Relaxed structures from a DFT study of a vacancy of O next to interstitial H in Si2N2O (Cmc21)

They can include metastable forms and reference structures, such as a clean host or a free molecule. Learned potentials proposed many of the starting structures, and made any amorphous part.

A periodic cell (HN64O31Si64, charge -2, net moment 1 μB), relaxed in r2SCAN:
160
Lattice="-4.4423 -8.2515 -9.7119 4.4423 8.2515 -9.7119 13.327 2.7505 0" pbc="T T T"
N 1.951 -0.657 -17.776
N 11.351 2.079 -17.775
N 6.379 2.066 -17.745
O 13.33 3.939 -17.359
O 8.875 1.13 -17.278
Si 1.546 0.836 -16.996
Si 7.315 0.821 -16.997
Si 10.463 0.846 -16.961
Si 11.792 3.542 -16.948
N 2.297 -2.034 -15.303
N 1.912 0.718 -15.336
N 6.952 0.678 -15.319
N 10.809 0.706 -15.319
N 2.525 3.445 -15.32
N 6.4 3.43 -15.319
N 11.502 3.408 -15.298
O 8.895 -1.18 -14.818
O 4.45 1.599 -14.815
O 8.919 4.331 -14.825
Si 7.336 -0.834 -14.564
Si 10.474 -0.785 -14.579
Si 1.223 -0.748 -14.561
Si 12.289 1.652 -14.593
Si 2.864 1.907 -14.574
Si 6.021 1.917 -14.565
Si 10.53 4.589 -14.586
Si 7.356 4.66 -14.57
H -0.434 -2.459 -14.123
N 2.48 -3.42 -12.874
N 6.366 -3.43 -12.897
N 1.934 -0.653 -12.88
N 6.963 -0.681 -12.885
N 10.784 -0.707 -12.88
N 11.529 2.027 -12.897
N 2.523 2.074 -12.891
N 6.399 2.065 -12.889
N 6.965 4.811 -12.896
N 10.833 4.791 -12.895
N 15.28 7.572 -12.899
O -0.01 -4.389 -12.352
O 4.442 -1.592 -12.387
O 8.921 1.187 -12.383
O 4.458 3.92 -12.378
O 8.891 6.657 -12.388
O 13.35 4.013 -12.296
Si 2.849 -1.884 -12.153
Si 10.522 0.857 -12.182
Si 11.795 3.541 -12.172
Si 10.466 6.297 -12.157
Si -1.592 -4.672 -12.145
Si 1.567 -4.669 -12.131
Si 6.009 -1.914 -12.135
Si 1.578 0.836 -12.13
Si 7.358 0.834 -12.138
Si 2.882 3.579 -12.141
Si 6.029 3.578 -12.138
Si 7.322 6.325 -12.142
N -1.951 -4.823 -10.467
N 1.949 -4.818 -10.457
N 6.942 -4.814 -10.479
N 2.512 -2.061 -10.459
N 6.384 -2.067 -10.461
N 6.957 0.687 -10.463
N 10.831 0.68 -10.472
N 2.504 3.441 -10.466
N 6.394 3.438 -10.462
N 11.381 3.429 -10.475
N 6.937 6.187 -10.471
N 10.823 6.18 -10.474
N 11.382 8.933 -10.465
N 15.267 8.935 -10.476
N 1.959 0.69 -10.447
O -0.001 -6.658 -9.964
O 4.45 -3.909 -9.956
O 4.436 7.098 -9.977
O 0.007 -1.15 -9.934
O 8.883 -1.16 -9.947
O 4.451 1.607 -9.944
O 8.878 4.355 -9.946
O 13.32 7.099 -9.946
Si -1.576 -6.328 -9.712
Si 1.57 -6.328 -9.709
Si 2.881 -3.571 -9.713
Si 6.025 -3.583 -9.692
Si 1.581 -0.822 -9.71
Si 7.314 -0.829 -9.705
Si 10.458 -0.821 -9.722
Si 2.874 1.932 -9.702
Si 6.026 1.927 -9.707
Si 11.754 1.924 -9.725
Si 7.308 4.688 -9.695
Si 10.459 4.666 -9.724
Si 6.006 7.432 -9.717
Si 11.744 7.418 -9.71
Si 14.897 7.432 -9.705
Si 16.188 10.181 -9.709
N -1.932 -6.179 -8.041
N 2.51 -3.433 -8.035
N 6.395 -3.448 -8.026
N 1.943 -0.682 -8.028
N 6.938 -0.685 -8.032
N 10.833 -0.681 -8.042
N 2.488 2.074 -8.032
N 6.395 2.073 -8.033
N 11.377 2.074 -8.042
N 6.919 4.835 -8.028
N 10.807 4.828 -8.04
N 11.34 7.569 -8.043
N 15.271 7.578 -8.042
O 0.01 -4.333 -7.53
O 4.451 -1.594 -7.525
O 8.884 1.15 -7.528
O 4.435 3.882 -7.548
O 13.312 3.906 -7.503
O 8.832 6.643 -7.435
Si -1.564 -4.675 -7.286
Si 1.579 -4.672 -7.28
Si 2.88 -1.922 -7.28
Si 6.025 -1.948 -7.27
Si 1.564 0.831 -7.28
Si 7.311 0.823 -7.278
Si 10.459 0.827 -7.291
Si 2.859 3.593 -7.277
Si 6.004 3.584 -7.276
Si 11.731 3.587 -7.284
Si 10.415 6.334 -7.27
Si 7.231 6.353 -7.229
N 2.506 -2.077 -5.606
N 6.387 -2.082 -5.599
N 1.946 0.678 -5.609
N 6.945 0.679 -5.603
N 10.826 0.684 -5.615
N 2.498 3.429 -5.608
N 6.373 3.432 -5.603
N 11.328 3.437 -5.613
N 10.83 6.189 -5.606
O 8.892 -1.151 -5.102
O -0.009 -1.131 -5.113
O 4.443 1.581 -5.092
O 8.82 4.451 -5.11
Si 1.572 -0.833 -4.86
Si 7.312 -0.845 -4.858
Si 10.466 -0.832 -4.86
Si 2.87 1.928 -4.858
Si 6.015 1.924 -4.85
Si 11.74 1.933 -4.863
Si 7.223 4.743 -4.852
Si 10.407 4.694 -4.855
N 1.937 -0.692 -3.184
N 6.947 -0.692 -3.181
N 2.495 2.06 -3.186
N 6.389 2.068 -3.176
N 11.376 2.072 -3.189
O 8.883 1.148 -2.68
O 13.319 3.901 -2.695
Si 1.565 0.826 -2.437
Si 7.31 0.82 -2.429
Si 10.456 0.825 -2.431
Si 11.745 3.584 -2.435
N 1.938 0.687 -0.767
